Relaxed point defects in Y2Mo3O12 (Pba2)

Each is one defect in a periodic cell, named by the atoms that it adds and removes. Nearby atoms may have rearranged, and its site needn't be the most stable one. Unless it was free, the lattice is the bulk crystal's, which may come from another functional.

Sr in place of one Y atom (Mo12O48SrY7, charge -1), loosely relaxed in r2SCAN:
68
Lattice="10.3194 0 0 0 10.3525 0 0 0 10.6012" pbc="T T T"
Y 5.228 3.216 0.021
Y 5.061 7.116 0.008
Y 10.236 8.387 0.041
O 6.302 1.118 0.324
O 1.135 4.233 0.264
O 9.189 6.338 0.288
O 4.086 9.22 0.28
O 3.484 1.734 0.483
O 8.599 3.492 0.484
O 3.849 5.128 0.519
O 6.461 5.294 0.509
O 1.718 7.046 0.53
O 6.759 8.555 0.487
O 8.96 10.298 0.542
O 1.39 10.126 0.578
Mo 3.077 0.103 1.014
Mo 8.182 5.082 1.012
Mo 2.14 5.411 1.024
Mo 7.252 10.157 1.017
O 5.443 3.213 2.286
O 4.868 7.207 2.325
O 10.025 8.284 2.337
O 0.33 1.965 2.464
O 3.237 0.081 2.761
O 8.327 5.097 2.765
O 1.971 5.34 2.773
O 7.131 10.174 2.768
Mo 5.134 3.049 4.003
Mo 5.176 7.312 4.049
Mo 0.019 8.212 4.056
Mo 0.002 2.118 4.151
O 5.251 1.312 4.422
O 3.503 3.582 4.364
O 6.8 6.773 4.423
O 1.64 8.78 4.411
O 8.683 1.568 4.495
O 0.07 3.866 4.599
O 10.246 6.499 4.594
O 5.081 9.024 4.591
O 6.351 3.984 4.858
O 3.959 6.367 4.888
O 9.107 9.152 4.882
Y 3.236 0.065 5.029
O 1.242 1.208 5.02
Y 8.375 5.126 5.037
Y 1.937 5.218 5.032
Y 7.096 10.324 5.034
O 3.662 1.57 6.622
O 6.865 1.361 6.738
O 8.529 3.712 6.743
O 1.745 6.68 6.729
O 1.958 3.893 6.785
O 8.403 6.478 6.812
O 6.914 8.911 6.767
O 3.224 9.124 6.839
Mo 2.774 2.631 7.722
Mo 7.744 2.499 7.765
Mo 7.638 7.701 7.821
Mo 2.467 7.861 7.811
O 8.966 1.632 8.628
O 1.624 1.693 8.611
O 6.376 6.957 8.791
O 1.206 8.563 8.803
O 6.652 3.275 8.924
O 3.895 3.39 8.854
O 3.64 7.081 8.868
O 8.807 8.453 8.893
Sr 0.149 1.948 10.556

Sr in place of one Y atom (Mo12O48SrY7, charge +1), loosely relaxed in r2SCAN:
68
Lattice="10.3194 0 0 0 10.3525 0 0 0 10.6012" pbc="T T T"
Y 4.951 3.096 0.03
Sr 0.515 1.845 0.132
O 8.535 3.132 0.106
O 9.112 6.281 0.093
O 6.281 1.151 0.242
O 4.116 9.142 0.232
O 8.986 0.047 0.349
O 3.286 1.615 0.5
O 0.962 4.243 0.502
O 3.816 5.097 0.498
O 6.573 5.17 0.504
O 1.623 7 0.516
O 6.809 8.624 0.539
Mo 8.29 4.935 0.794
O 1.415 9.944 0.839
Mo 7.31 10.253 0.975
Mo 2.118 5.422 1.074
Mo 3.131 10.299 1.102
O 5.31 3.03 2.244
O 4.834 7.209 2.273
O 9.902 8.251 2.256
O 8.538 4.875 2.498
O 0.131 1.946 2.552
O 7.274 0.029 2.728
O 3.491 0.02 2.809
O 2.067 5.439 2.821
Mo 5.155 3.035 3.998
Mo 5.239 7.32 3.979
Mo 0.003 8.238 3.96
O 6.896 6.76 4.216
Mo 10.304 2.138 4.26
O 1.621 8.842 4.273
O 3.566 3.611 4.427
O 10.269 6.53 4.526
O 5.19 9.028 4.537
O 0.052 3.904 4.644
O 5.342 1.365 4.652
O 6.428 4.045 4.656
O 8.697 1.615 4.761
O 9.115 9.17 4.828
Y 8.406 5.196 4.896
O 4.045 6.404 4.879
O 1.305 1.255 5.028
Y 3.273 0.015 5.059
Y 1.983 5.282 5.058
Y 7.159 10.335 5.058
O 3.556 1.486 6.709
O 8.237 3.761 6.709
O 1.896 3.877 6.731
O 8.402 6.447 6.727
O 6.898 8.877 6.735
O 1.736 6.68 6.787
O 3.291 9.047 6.821
O 7.388 1.185 7.236
Mo 2.529 2.536 7.682
Mo 7.668 7.673 7.762
Mo 2.513 7.847 7.849
Mo 7.681 2.727 7.956
O 1.206 1.643 8.389
O 6.254 3.355 8.717
O 6.477 6.913 8.815
O 8.874 8.439 8.776
O 3.687 7.039 8.885
O 1.305 8.629 8.859
O 3.506 3.222 8.984
O 9.041 2.991 9.355
Y 5.128 7.104 10.591
Y 10.211 8.415 10.588

Sr in place of one Y atom (Mo12O48SrY7, atomic moments summing to 0.9 μB), loosely relaxed in r2SCAN:
68
Lattice="10.3194 0 0 0 10.3525 0 0 0 10.6012" pbc="T T T"
Y 10.249 8.4 0.026
Y 5.244 3.234 0.191
O 4.079 9.262 0.235
O 6.315 1.166 0.349
O 8.505 3.52 0.315
O 1.101 4.251 0.257
O 9.175 6.364 0.365
O 3.494 1.787 0.525
O 3.832 5.104 0.508
O 1.727 7.052 0.534
O 6.729 8.59 0.45
O 1.395 10.172 0.53
O 8.955 10.304 0.506
O 6.441 5.347 0.557
Mo 3.078 0.128 0.996
Mo 8.16 5.082 1.008
Mo 2.126 5.412 1.022
Mo 7.253 10.17 1.003
O 4.817 7.233 2.292
O 10.053 8.315 2.323
O 5.511 3.269 2.395
O 0.285 1.987 2.477
O 3.227 0.039 2.739
O 8.343 4.94 2.753
O 1.958 5.318 2.768
O 7.152 10.156 2.755
Mo 5.177 7.295 4.005
Mo 0.023 8.203 4.042
Mo 5.144 3.048 4.095
Mo 0.002 2.11 4.176
O 6.805 6.73 4.327
O 5.25 1.294 4.441
O 3.502 3.567 4.4
O 1.651 8.742 4.418
O 8.682 1.568 4.548
O 10.224 6.483 4.555
O 5.101 8.997 4.586
O 0.087 3.847 4.66
O 3.976 6.338 4.849
O 9.115 9.149 4.866
Y 3.237 0.007 4.994
O 1.26 1.193 5.012
O 6.336 3.961 5.007
Y 8.373 5.113 5.019
Y 1.939 5.234 5.015
Y 7.106 10.282 5.001
O 3.677 1.554 6.619
O 6.832 1.387 6.728
O 1.739 6.687 6.694
O 8.542 3.684 6.787
O 2.078 3.921 6.825
O 8.354 6.45 6.787
O 6.944 8.943 6.774
O 3.232 9.131 6.838
Mo 2.877 2.652 7.729
Mo 7.706 2.499 7.759
Mo 7.621 7.686 7.81
Mo 2.455 7.862 7.79
O 8.886 1.621 8.645
O 1.703 1.799 8.658
O 4.129 3.374 8.835
O 6.337 6.961 8.766
O 1.192 8.57 8.776
O 6.54 3.322 8.928
O 3.601 7.063 8.858
O 8.804 8.383 8.901
Sr 0.124 1.975 10.575
Y 5.028 7.142 10.584
